Relaxed structures: Al0.0625Ga0.9375Sb/In0.1875Al0.25Ga0.5625Sb on In0.375Al0.625Sb(001)

Each layer is strained to the substrate's lattice, and an alloy is one quasirandom cell.

Bulk In0.1875Al0.25Ga0.5625Sb, strained in its (001) plane (4 Al, 9 Ga, 3 In and 16 Sb atoms), relaxed in r2SCAN+rVV10:
32
Lattice="8.9095 0 0 0 8.9095 0 0 0 12.213" pbc="T T T"
Al 4.465 0.016 0.746
In 8.895 0.011 0.744
Ga 4.464 4.436 0.733
Ga 8.897 4.432 0.725
Sb 2.237 4.37 2.189
Sb 2.307 0.096 2.304
Sb 6.667 4.453 2.251
Sb 6.597 8.907 2.368
Ga 2.26 2.27 3.818
Al 6.656 2.261 3.815
Al 6.648 6.646 3.821
In 2.258 6.651 3.822
Sb 0.013 2.319 5.268
Sb 4.447 2.245 5.37
Sb 8.826 6.588 5.352
Sb 4.534 6.676 5.455
Ga 4.466 0.025 6.908
In 8.903 0.021 6.89
Ga 4.464 4.437 6.897
Ga 8.901 4.431 6.89
Sb 6.672 4.432 8.388
Sb 2.239 4.454 8.375
Sb 2.312 0.001 8.476
Sb 6.599 0.02 8.491
Ga 2.258 2.261 9.916
Ga 6.654 2.261 9.918
Ga 2.258 6.649 9.92
Al 6.653 6.648 9.924
Sb 8.9 2.307 11.347
Sb 4.467 2.248 11.44
Sb 0.011 6.593 11.377
Sb 4.444 6.66 11.471

A superlattice of the two layers (9 Al, 34 Ga, 5 In and 48 Sb atoms), relaxed in r2SCAN:
96
Lattice="8.9095 0 0 0 8.9095 0 0 0 36.1531" pbc="T T T"
Ga 4.471 0.024 0.734
Al 8.901 0.019 0.724
Ga 8.897 4.432 0.737
Ga 4.469 4.435 0.772
Sb 2.237 0.005 2.206
Sb 6.68 0.026 2.237
Sb 2.221 4.454 2.219
Sb 6.69 4.434 2.251
Ga 2.229 2.227 3.705
Ga 6.684 2.227 3.744
Ga 2.23 6.687 3.698
Ga 6.684 6.687 3.702
Sb 0.01 2.228 5.203
Sb 4.448 2.231 5.202
Sb 0.003 6.689 5.187
Sb 4.455 6.684 5.186
Ga 0.004 0 6.678
Ga 4.452 0 6.678
Ga 0.004 4.462 6.676
Ga 4.452 4.461 6.676
Sb 2.226 0.002 8.162
Sb 6.685 0.003 8.157
Sb 2.23 4.461 8.161
Sb 6.681 4.459 8.157
Ga 2.226 2.232 9.643
Ga 6.682 2.232 9.642
Ga 2.226 6.686 9.641
Ga 6.683 6.686 9.64
Sb 0 2.237 11.133
Sb 4.454 2.221 11.126
Sb 0.002 6.679 11.126
Sb 4.452 6.693 11.119
Ga 0.002 4.463 12.617
Ga 4.451 4.462 12.582
Al 0.001 8.908 12.626
Ga 4.45 8.907 12.626
Sb 2.246 4.458 14.084
Sb 6.662 4.466 14.07
Sb 2.233 8.906 14.127
Sb 6.673 8.899 14.114
Ga 6.661 2.248 15.548
Ga 2.246 2.247 15.588
Ga 2.246 6.661 15.6
Ga 6.661 6.662 15.598
Sb 8.887 2.308 17.01
Sb 4.475 2.229 17.077
Sb 8.908 6.593 17.053
Sb 4.453 6.677 17.122
Al 4.472 0.018 18.617
In 8.886 0.014 18.619
Ga 4.47 4.432 18.574
Ga 8.888 4.429 18.597
Sb 2.242 4.368 20.038
Sb 6.658 4.45 20.114
Sb 2.308 0.098 20.163
Sb 6.594 8.907 20.243
Ga 2.263 2.273 21.674
Al 6.653 2.262 21.679
In 2.26 6.648 21.673
Al 6.644 6.642 21.682
Sb 0.014 2.319 23.122
Sb 4.446 2.244 23.227
Sb 8.827 6.584 23.201
Sb 4.532 6.673 23.31
In 8.903 0.018 24.739
Ga 4.462 4.435 24.749
Ga 8.9 4.43 24.742
Ga 4.464 0.023 24.759
Sb 6.671 4.431 26.236
Sb 2.238 4.452 26.225
Sb 6.597 0.018 26.34
Sb 2.313 8.908 26.326
Ga 2.26 2.26 27.764
Ga 6.651 2.261 27.765
Ga 2.26 6.645 27.768
Al 6.651 6.645 27.769
Sb 8.9 2.303 29.186
Sb 0.01 6.59 29.214
Sb 4.467 2.251 29.29
Sb 4.445 6.65 29.319
Al 4.465 0.012 30.79
In 8.894 0.006 30.79
Ga 4.464 4.433 30.812
Ga 8.897 4.43 30.768
Sb 2.31 0.094 32.341
Sb 2.219 4.368 32.252
Sb 6.687 4.452 32.313
Sb 6.594 8.904 32.405
Al 6.673 2.248 33.858
Ga 2.246 2.258 33.865
In 2.241 6.659 33.87
Al 6.668 6.655 33.866
Sb 0.01 2.239 35.348
Sb 4.454 2.253 35.382
Sb 8.825 6.669 35.434
Sb 4.538 6.662 35.469
